Relaxed point defects in Pb2Bi2S5 (Pnma)

Each is one defect in a periodic cell, named by the atoms that it adds and removes. Nearby atoms may have rearranged, and its site needn't be the most stable one. Unless it was free, the lattice is the bulk crystal's, which may come from another functional.

One S vacancy (Bi24Pb24S59), relaxed in r2SCAN+rVV10:
107
Lattice="0 0 -11.3529 0 -12.2598 -22.7057 -20.0632 0 0" pbc="T T T"
S -17.338 -11.238 -32.089
Bi -9.297 -11.238 -31.468
S -13.468 -11.238 -31.234
S -3.369 -11.238 -31.213
Bi -19.514 -11.238 -30.796
S -15.3 -11.238 -28.422
Pb -12.106 -11.238 -28.404
Pb -8.119 -9.264 -28.385
S -4.768 -9.208 -28.37
S -1.592 -11.238 -27.607
Bi -17.443 -11.238 -27.101
S -9.672 -11.238 -26.847
Pb -4.239 -11.238 -26.421
S -12.763 -9.175 -26.416
Bi -0.548 -9.194 -25.973
S -16.676 -9.186 -25.564
S -6.682 -9.195 -25.551
Bi -10.591 -9.192 -25.113
S -2.723 -9.192 -24.679
Pb -14.273 -11.238 -24.648
S -19.652 -11.238 -24.243
S -19.654 -7.153 -24.237
Bi -7.448 -11.238 -23.993
Bi -7.426 -7.17 -23.984
S -11.654 -11.238 -23.507
S -11.595 -7.135 -23.48
S -5.286 -11.238 -22.702
Pb -2 -11.238 -22.684
Pb -18.049 -9.194 -22.733
S -14.74 -9.196 -22.709
Pb -2.005 -7.152 -22.683
S -5.273 -7.182 -22.637
S -8.444 -9.184 -21.943
Bi -12.568 -9.251 -21.39
S -0.398 -9.195 -21.182
Pb -5.873 -9.188 -20.777
S -17.336 -7.15 -20.74
Pb -5.813 -5.108 -20.686
Bi -9.489 -7.147 -20.298
S -13.371 -7.17 -19.882
S -3.395 -7.16 -19.852
Bi -19.51 -7.153 -19.441
Pb -15.828 -9.185 -19.014
S -7.326 -7.175 -18.979
Pb -15.812 -5.108 -19.007
S -10.458 -9.212 -18.553
S -10.419 -5.108 -18.552
Bi -2.613 -9.203 -18.316
Bi -2.615 -5.108 -18.321
S -18.464 -9.196 -17.803
S -18.455 -5.108 -17.814
S -15.285 -7.147 -17.063
Pb -12.029 -7.144 -17.041
Pb -8.018 -5.108 -16.986
S -4.77 -5.108 -17.013
Pb -12.029 -3.072 -17.041
S -1.593 -7.144 -16.261
S -1.593 -3.072 -16.261
Bi -17.439 -7.146 -15.754
Bi -17.439 -3.07 -15.754
S -9.57 -7.196 -15.513
S -9.57 -3.02 -15.513
Pb -4.234 -7.161 -15.083
S -12.719 -5.108 -15.065
Pb -4.234 -3.056 -15.083
Bi -0.556 -5.108 -14.619
S -16.671 -5.108 -14.207
S -6.621 -5.108 -14.132
Bi -10.564 -5.108 -13.746
Pb -14.259 -7.165 -13.288
S -2.732 -5.108 -13.324
Pb -14.259 -3.052 -13.288
S -19.654 -3.064 -12.884
Bi -7.426 -3.047 -12.631
S -11.595 -3.082 -12.127
Pb -18.064 -5.108 -11.386
S -14.79 -5.108 -11.359
Pb -18.049 -1.023 -11.38
S -14.74 -1.02 -11.356
Pb -2.005 -3.064 -11.33
S -5.273 -3.034 -11.284
S -8.436 -5.108 -10.56
S -8.444 -1.033 -10.59
Bi -12.635 -5.108 -10.053
Bi -12.568 -0.965 -10.037
S -0.409 -5.108 -9.817
S -0.398 -1.022 -9.829
S -17.336 -3.066 -9.387
Pb -5.873 -1.028 -9.424
Bi -9.489 -3.069 -8.945
S -3.395 -3.056 -8.499
S -13.371 -3.047 -8.529
Bi -19.51 -3.064 -8.088
Pb -15.828 -1.032 -7.661
S -7.326 -3.042 -7.626
S -10.458 -1.004 -7.2
Bi -2.613 -1.014 -6.964
S -18.464 -1.02 -6.45
S -15.285 -3.069 -5.71
Pb -8.119 -0.952 -5.679
S -4.768 -1.008 -5.664
S -12.763 -1.042 -3.71
Bi -0.548 -1.023 -3.268
S -16.676 -1.031 -2.858
S -6.682 -1.021 -2.845
Bi -10.591 -1.025 -2.407
S -2.723 -1.024 -1.973
